Relaxed crystal structures

Ni4(PO4)3 (I-42d), relaxed in r2SCAN+U:
{"group": "I-42d", "cell": {"a": 6.55, "c": 18.089}, "sites": [["Ni", "8c", 0, 0, 0.2265], ["Ni", "8d", 0.255, 0.25, 0.125], ["P", "4a", 0, 0, 0], ["P", "8d", 0.6507, 0.25, 0.125], ["O", "16e", 0.0027, 0.2046, 0.6891], ["O", "16e", 0.06, 0.1949, 0.043], ["O", "16e", 0.0608, 0.2242, 0.8543]]}

Ni4(PO4)3 (P21/c), relaxed in r2SCAN+U:
{"group": "P2_1/c", "cell": {"a": 17.338, "b": 4.702, "c": 9.992, "beta": 89.08}, "sites": [["Ni", "4e", 0.3308, 0.0012, -0.0013], ["Ni", "4e", 0.0804, 0.9686, 0.2707], ["Ni", "4e", 0.418, 0.9829, 0.2727], ["Ni", "4e", 0.7572, 0.9765, 0.2757], ["P", "4e", 0.0807, 0.4111, 0.0931], ["P", "4e", 0.4155, 0.4206, 0.0936], ["P", "4e", 0.7536, 0.417, 0.0963], ["O", "4e", 0.0818, 0.7315, 0.1097], ["O", "4e", 0.4101, 0.7439, 0.0993], ["O", "4e", 0.7477, 0.7397, 0.1037], ["O", "4e", 0.082, 0.1661, 0.4452], ["O", "4e", 0.413, 0.1941, 0.4493], ["O", "4e", 0.7502, 0.192, 0.4513], ["O", "4e", 0.0116, 0.2607, 0.1686], ["O", "4e", 0.3434, 0.2638, 0.1618], ["O", "4e", 0.6813, 0.2605, 0.1647], ["O", "4e", 0.1486, 0.2632, 0.1675], ["O", "4e", 0.4829, 0.2979, 0.1721], ["O", "4e", 0.8202, 0.2858, 0.1747]]}

Mg2Ni3O8 (C2/m), no spin, relaxed in r2SCAN+U:
{"group": "C2/m", "cell": {"a": 9.788, "b": 5.543, "c": 5.838, "beta": 122.84}, "sites": [["Mg", "2b", 0, 0.5, 0], ["Mg", "2d", 0, 0.5, 0.5], ["Ni", "2c", 0, 0, 0.5], ["Ni", "4f", 0.25, 0.25, 0.5], ["O", "4i", 0.2335, 0, 0.6984], ["O", "4i", 0.2585, 0, 0.2981], ["O", "8j", 0.0241, 0.2419, 0.2924]]}

Ni4TiGeO8 (R3m), relaxed in r2SCAN+U:
{"group": "R3m", "cell": {"a": 5.847, "c": 14.668}, "sites": [["Ni", "3a", 0, 0, 0], ["Ge", "3a", 0, 0, 0.2649], ["Ti", "3a", 0, 0, 0.6499], ["Ni", "9b", 0.8338, 0.1662, 0.8031], ["O", "3a", 0, 0, 0.3866], ["O", "9b", 0.5016, 0.4984, 0.8917], ["O", "3a", 0, 0, 0.8716], ["O", "9b", 0.1554, 0.8446, 0.7181]]}
